Relaxed structures: I-42m V3S(110) on Fm-3m Rh(111)

1 cell of V3S(110) on 5 of Rh(111), with [001] along [1-21]; the film is strained by +2.8% and +1.1% in the plane and −1.7% along its normal. The learned potential PET-MAD placed the film on the substrate, for up to three pairs of terminations. DFT then relaxed up to 6 Å on each side of the interface, with the rest of the substrate held and the rest of the film rigid, and the same atoms of each slab alone.

The interface (30 Rh, 8 S and 24 V atoms), relaxed in r2SCAN+rVV10:
62
Lattice="0 4.6473 0 -6.7078 -2.3237 0 0 0 38.4" pbc="T T F"
Rh -5.364 -1.55 7.18
Rh -6.706 0.774 7.18
Rh -4.022 0.774 7.18
Rh -1.339 0.774 7.18
Rh -2.681 3.098 7.18
Rh -6.707 -0.777 9.319
Rh -4.024 -0.777 9.319
Rh -5.366 1.547 9.319
Rh -2.682 1.547 9.319
Rh -1.341 3.87 9.319
Rh -6.702 -2.319 11.482
Rh -5.36 0.005 11.482
Rh -2.677 0.005 11.482
Rh -4.019 2.328 11.482
Rh -1.336 2.328 11.482
Rh -5.359 -1.542 13.68
Rh -6.693 0.783 13.667
Rh -4.024 0.783 13.669
Rh -1.322 0.779 13.671
Rh -2.687 3.102 13.674
Rh -2.673 1.549 15.809
Rh -1.334 3.872 15.809
Rh -6.691 -0.738 15.87
Rh -4.025 -0.738 15.873
Rh -5.358 1.553 15.863
Rh -6.7 -2.258 18.004
Rh -2.659 0.039 18.033
Rh -4.017 2.389 18.004
Rh -1.346 2.362 18.035
Rh -5.357 0.082 18.426
V -5.355 2.541 20.03
V -2.944 1.355 20.112
V -1.056 3.677 20.114
S -3.351 -0.997 20.757
S -0.651 1.325 20.761
V -5.354 0.249 21.269
V -6.56 -2.22 22.607
V -2.661 0.2 22.589
V -4.146 2.428 22.604
V -1.336 2.522 22.597
V -5.348 0.217 23.745
S -3.405 -0.971 24.465
S -0.575 1.356 24.477
V -2.961 1.346 24.883
V -1.033 3.673 24.884
V -5.341 2.555 25.212
V -5.356 0.23 26.488
V -2.977 -0.987 26.786
V -1.038 1.367 26.797
S -3.444 1.362 27.168
S -0.558 3.702 27.167
V -5.355 2.611 27.894
V -1.26 0.121 29.087
V -6.626 0.179 29.104
V -4.096 0.178 29.107
V -2.756 2.443 29.086
V -5.356 2.583 30.323
V -2.904 -0.927 31.087
V -1.091 1.405 31.089
S -3.454 1.43 31.245
V -5.356 0.069 31.335
S -0.547 3.76 31.257

The strained slab of I-42m V3S(110) alone (8 S and 24 V atoms), relaxed in r2SCAN+rVV10:
32
Lattice="0 4.6473 0 -6.7078 -2.3237 0 0 0 24" pbc="T T F"
V -5.366 2.393 6.526
S -3.456 -0.921 6.551
V -2.918 1.353 6.616
S -0.568 1.399 6.574
V -1.107 3.673 6.629
V -5.362 0.235 7.449
V -6.6 -2.16 8.711
V -2.744 0.188 8.683
V -4.113 2.49 8.707
V -1.272 2.51 8.699
V -5.351 0.286 9.918
S -3.426 -0.935 10.611
S -0.556 1.393 10.624
V -2.958 1.378 11.031
V -1.038 3.705 11.032
V -5.343 2.587 11.364
V -5.358 0.262 12.64
V -2.979 -0.955 12.938
V -1.04 1.4 12.949
S -3.446 1.394 13.32
S -0.56 3.734 13.319
V -5.357 2.644 14.046
V -1.262 0.153 15.24
V -2.759 2.475 15.238
V -6.628 0.212 15.256
V -4.099 0.211 15.259
V -5.358 2.616 16.476
V -2.906 -0.894 17.239
V -1.093 1.438 17.241
S -3.456 1.462 17.398
S -0.549 3.792 17.41
V -5.358 0.102 17.488
